Relaxed point defects in Ni17Ti6Si3Ge4 (Fmm2)

Each is one defect in a periodic cell, named by the atoms that it adds and removes. Nearby atoms may have rearranged, and its site needn't be the most stable one. Unless it was free, the lattice is the bulk crystal's, which may come from another functional.

One Ni vacancy (Ge16Ni67Si12Ti24), relaxed in r2SCAN:
119
Lattice="0 -11.2483 0 11.233 5.6242 5.6817 22.466 0 22.7269" pbc="T T T"
Ni 1.292 -6.951 1.211
Ni 1.292 -4.298 1.211
Ni 1.833 -9.37 1.756
Ni 1.833 -1.878 1.756
Ge 2.772 -5.624 2.697
Ge 2.823 0 2.675
Ti 5.618 0 3.235
Ni 3.747 -9.342 3.621
Ni 3.747 -1.906 3.621
Ni 4.297 -6.982 4.24
Ni 4.297 -4.266 4.24
Ni 6.947 -6.965 4.254
Ni 6.947 -4.283 4.254
Ti 5.612 -8.891 5.488
Ti 8.973 -5.624 5.544
Ti 5.612 -2.357 5.488
Ti 7.968 0 5.484
Si 5.606 -5.624 5.564
Ge 8.423 -2.813 5.573
Ge 8.423 2.813 5.573
Ni 6.896 -6.955 6.895
Ni 6.896 -4.293 6.895
Ni 9.941 -1.327 6.892
Ni 9.941 1.327 6.892
Ni 7.393 -9.418 7.433
Ni 9.4 -7.503 7.438
Ni 9.4 -3.746 7.438
Ni 7.393 -1.83 7.433
Ti 11.233 -5.624 7.844
Ge 8.41 -5.624 8.356
Si 11.233 -2.802 8.362
Ge 8.461 0 8.379
Si 11.233 2.802 8.362
Ti 11.233 0 8.915
Ni 9.374 -9.333 9.306
Ni 9.374 -1.916 9.306
Ni 13.092 -1.916 9.306
Ni 13.092 1.916 9.306
Ni 9.949 -6.939 9.847
Ni 12.517 -6.939 9.847
Ni 9.949 -4.31 9.847
Ni 12.517 -4.31 9.847
Ti 11.233 -8.88 11.144
Ti 14.49 -5.624 11.138
Ti 11.233 -2.368 11.144
Si 11.233 -5.624 11.216
Ti 13.577 0 11.167
Ge 14.023 -2.829 11.251
Ge 14.023 2.829 11.251
Ni 16.845 -5.624 11.769
Ni 12.524 -6.949 12.559
Ni 12.524 -4.299 12.559
Ni 15.542 -1.335 12.573
Ni 15.542 1.335 12.573
Ni 13.014 -9.403 13.121
Ni 15.057 -7.458 13.119
Ni 15.057 -3.79 13.119
Ni 13.014 -1.845 13.121
Ti 16.843 -5.624 14.036
Ge 14.006 -5.624 14.062
Si 16.843 -2.775 14.068
Ge 14.064 0 14.059
Si 16.843 2.775 14.068
Ti 16.848 0 14.598
Ni 14.969 -9.33 14.983
Ni 14.969 -1.919 14.983
Ni 18.719 -1.906 14.985
Ni 18.719 1.906 14.985
Ni 15.519 -6.965 15.617
Ni 18.169 -6.982 15.603
Ni 15.519 -4.283 15.617
Ni 18.169 -4.266 15.603
Ti 20.122 -5.624 16.849
Ti 19.209 0 16.82
Ti 16.854 -8.891 16.852
Si 16.861 -5.624 16.927
Ge 19.676 -2.795 16.933
Ti 16.854 -2.357 16.852
Ge 19.676 2.795 16.933
Ni 22.466 -5.624 17.452
Ni 21.175 -1.325 18.24
Ni 21.175 1.325 18.24
Ni 18.157 -6.959 18.255
Ni 18.157 -4.29 18.255
Ni 18.642 -9.414 18.8
Ni 20.685 -7.469 18.803
Ni 20.685 -3.779 18.803
Ni 18.642 -1.834 18.8
Ge 19.635 -5.624 19.741
Ti 22.466 -5.624 19.717
Ge 19.693 0 19.744
Si 22.466 -2.768 19.753
Si 22.466 2.768 19.753
Ti 22.466 0 20.275
Ni 20.627 -9.368 20.696
Ni 20.627 -1.88 20.696
Ni 24.305 -1.88 20.696
Ni 24.305 1.88 20.696
Ni 21.161 -6.995 21.297
Ni 23.771 -6.995 21.297
Ni 21.161 -4.254 21.297
Ni 23.771 -4.254 21.297
Ti 25.731 -5.624 22.529
Ti 22.466 -8.98 22.592
Si 22.466 -5.624 22.604
Ge 25.276 -2.811 22.618
Ti 22.466 -2.269 22.592
Ti 24.726 0 22.589
Ge 25.276 2.811 22.618
Ni 28.087 -5.624 23.132
Ni 26.803 -1.331 23.94
Ni 26.803 1.331 23.94
Ni 26.306 -7.454 24.478
Ni 26.306 -3.794 24.478
Ti 28.089 -5.624 25.399
Si 28.089 -2.775 25.431
Si 28.089 2.775 25.431
Ni 29.963 -1.919 26.346
Ni 29.963 1.919 26.346
